Relaxed surfaces of Cu2Al6B4O17 (Cm)

Miller indices refer to the conventional cell with roughly a = 14.8 Å, b = 5.7 Å, c = 10.6 Å, beta = 134.3°. A slab's termination, or an adsorbate's site, needn't be the most stable one. Unless it was free, the lattice is the bulk crystal's, which may come from another functional.

A (10-1) slab (24 Al, 16 B, 8 Cu and 68 O atoms), relaxed in r2SCAN with the first 32 atoms held:
116
Lattice="11.3479 0 0 -5.6739 10.5758 0 0 0 26.1983" pbc="T T F"
O 2.837 1.682 10.946
O 8.511 1.682 10.946
Cu 2.837 3.556 11.11
Cu 8.511 3.556 11.11
O -2.837 5.486 11.506
O 2.837 5.486 11.506
O 0 5.984 11.74
O 5.674 5.984 11.74
O 1.201 0.491 12.356
O 4.473 0.491 12.356
O 6.875 0.491 12.356
O 10.147 0.491 12.356
Al 2.837 1.258 12.792
Al 8.511 1.258 12.792
B 0 0.465 13.049
B 5.674 0.465 13.049
B 0 6.022 13.125
B 5.674 6.022 13.125
O 2.837 2.996 13.242
O 8.511 2.996 13.242
Cu 2.837 5.167 13.339
Cu 8.511 5.167 13.339
O -1.16 6.03 13.842
O 1.161 6.031 13.842
O 4.514 6.03 13.842
O 6.835 6.031 13.842
O 0 0.473 14.406
O 5.674 0.473 14.406
O 2.837 0.933 14.595
O 8.511 0.933 14.595
Al 2.837 2.875 15.025
Al 8.511 2.875 15.025
O -1.61 6.076 7.086
O 1.61 6.075 7.086
O 4.064 6.076 7.086
O 7.284 6.075 7.086
Al 0 6.681 7.486
Al 5.674 6.681 7.486
B -2.837 6.02 7.673
B 2.837 6.02 7.673
O 0 8.382 7.835
O 5.674 8.382 7.835
O -2.837 5.88 9.123
O 2.837 5.88 9.123
O 0 6.337 9.332
O 5.674 6.337 9.332
Al 0 8.355 9.534
Al 5.674 8.355 9.534
O 0 10.091 10.068
O 5.674 10.091 10.068
B 0 3.314 10.237
B 5.674 3.314 10.237
O -1.163 3.995 10.246
O 1.163 3.995 10.246
O 4.511 3.995 10.246
O 6.837 3.995 10.246
O -2.837 10.001 10.19
O 2.837 10.001 10.19
O 0 1.895 10.25
O 5.674 1.895 10.25
Al -1.425 5.893 10.336
Al 1.425 5.893 10.336
Al 4.249 5.893 10.336
Al 7.099 5.893 10.336
B -2.837 8.574 10.324
B 2.837 8.574 10.324
O -4.039 7.93 10.417
O -1.635 7.93 10.417
O 1.635 7.93 10.417
O 4.039 7.93 10.417
Al 1.359 0.58 10.504
Al 4.315 0.58 10.504
Al 7.033 0.58 10.504
Al 9.989 0.58 10.504
O 2.837 4.685 15.443
O 8.511 4.684 15.442
Al -1.367 5.87 15.622
Al 1.367 5.87 15.62
Al 4.307 5.871 15.62
Al 7.042 5.87 15.622
O -3.996 9.13 15.577
O -1.678 9.13 15.578
O 1.68 9.134 15.586
O 3.995 9.134 15.584
Al 7.114 0.447 15.748
Al 9.909 0.447 15.747
B -2.837 8.44 15.696
B 2.837 8.442 15.701
Al 1.44 0.438 15.754
Al 4.235 0.438 15.753
O -1.197 2.445 15.756
O 1.203 2.442 15.773
O 4.471 2.442 15.772
O 6.871 2.445 15.756
B 0.002 3.129 15.803
B 5.672 3.129 15.803
O 0.003 4.503 15.835
O 5.671 4.504 15.835
O -2.837 7.048 15.915
O 2.837 7.049 15.919
O 0.001 6.823 16.314
O 5.674 6.823 16.314
Cu 0 8.685 16.426
Cu 5.674 8.686 16.427
O -0.007 0.048 16.805
O 5.682 0.048 16.804
O 2.838 0.568 16.99
O 8.512 0.603 16.969
B 2.838 0.28 18.407
B 8.512 0.954 18.365
Cu 5.685 0.544 18.667
Cu -0.01 0.55 18.667
O 7.335 1.123 18.986
O 9.688 1.132 18.985
O 1.674 0.136 19.059
O 4 0.13 19.059

A (100) slab (24 Al, 16 B, 8 Cu and 68 O atoms, net moment 0.5 μB), relaxed in r2SCAN with the first 50 atoms held:
116
Lattice="10.5748 0 0 0 11.3479 0 0 0 24.7129" pbc="T T F"
Cu 0.001 0 10.363
Cu 0.001 5.674 10.363
O 8.735 0 10.64
O 8.735 5.674 10.64
B 4.984 0 10.943
B 4.984 5.674 10.943
O 6.341 0 10.982
O 4.291 1.201 10.952
Al 7.639 1.428 10.992
Al 7.639 4.246 10.992
O 4.291 4.473 10.952
O 6.341 5.674 10.982
O 4.291 6.875 10.952
Al 7.639 7.102 10.992
Al 7.639 9.92 10.992
O 4.291 10.147 10.952
Al 2.327 1.413 11.076
O 8.958 2.837 11.143
Al 2.327 4.261 11.076
Al 2.327 7.087 11.076
O 8.958 8.511 11.143
Al 2.327 9.935 11.076
O 0.484 1.677 11.238
B 10.342 2.837 11.213
O 0.484 3.998 11.238
O 0.484 7.35 11.238
B 10.342 8.511 11.213
O 0.484 9.671 11.238
O 6.519 2.837 11.446
O 6.519 8.511 11.446
Al 4.709 2.837 11.729
Al 4.709 8.511 11.729
O 2.854 2.837 12.111
O 2.854 8.511 12.111
O 2.31 0 12.356
O 2.31 5.674 12.356
O 7.67 1.206 12.968
O 7.67 4.468 12.968
O 7.67 6.88 12.968
O 7.67 10.142 12.968
Al 6.903 2.837 13.397
Al 6.903 8.511 13.397
O 5.118 2.837 13.477
O 5.118 8.511 13.477
B 2.137 0 13.728
B 7.66 0 13.663
B 2.137 5.674 13.728
B 7.66 5.674 13.663
Cu 2.974 2.837 13.988
Cu 2.974 8.511 13.988
O 2.22 1.618 7.743
O 2.22 4.056 7.743
O 2.233 7.29 7.743
O 2.233 9.732 7.743
O 8.893 2.837 7.819
Al 1.71 0 8.167
Al 1.71 5.674 8.167
O 10.509 5.719 8.311
O 10.509 11.303 8.311
Cu 9.009 0.901 8.422
B 2.285 2.837 8.366
Cu 9.009 4.774 8.423
B 2.291 8.511 8.366
B 7.792 2.837 8.631
B 7.338 8.511 8.874
O 7.385 1.634 9.123
O 7.384 4.04 9.123
O 7.354 7.272 9.072
O 7.355 9.75 9.072
O 2.418 2.837 9.786
O 2.423 8.511 9.785
O 1.983 0 9.969
O 1.984 5.674 9.969
O 2.045 1.158 14.461
O 2.046 4.516 14.461
O 2.045 6.833 14.463
O 2.045 10.189 14.463
O 7.544 0.041 15.005
O 7.543 5.634 15.004
O 7.092 2.837 15.22
O 7.187 8.511 15.33
Cu 5.178 2.837 15.659
Cu 5.075 8.51 15.654
O 9.607 1.643 16.024
O 9.607 4.031 16.024
O 3.319 2.837 16.065
O 9.492 7.327 16.078
O 9.492 9.695 16.078
Al 2.219 1.365 16.237
B 10.247 2.837 16.208
Al 2.22 4.309 16.237
Al 7.473 6.913 16.209
Al 2.194 7.046 16.24
O 3.252 8.511 16.195
B 10.175 8.511 16.196
Al 2.195 9.976 16.24
Al 7.473 10.109 16.209
O 0.936 8.511 16.513
Al 7.497 1.52 16.59
O 1.024 2.837 16.573
Al 7.498 4.154 16.59
O 3.534 5.692 16.586
O 3.534 11.33 16.586
Al 9.886 0.021 16.678
O 5.648 1.152 16.656
O 5.648 4.522 16.656
B 4.959 5.685 16.654
Al 9.886 5.654 16.678
O 5.691 6.852 16.682
O 5.691 10.169 16.681
B 4.958 11.337 16.654
O 1.085 5.688 16.848
O 1.085 11.334 16.848
O 8.223 5.709 17.361
O 8.223 11.313 17.361
O 7.714 2.837 17.676
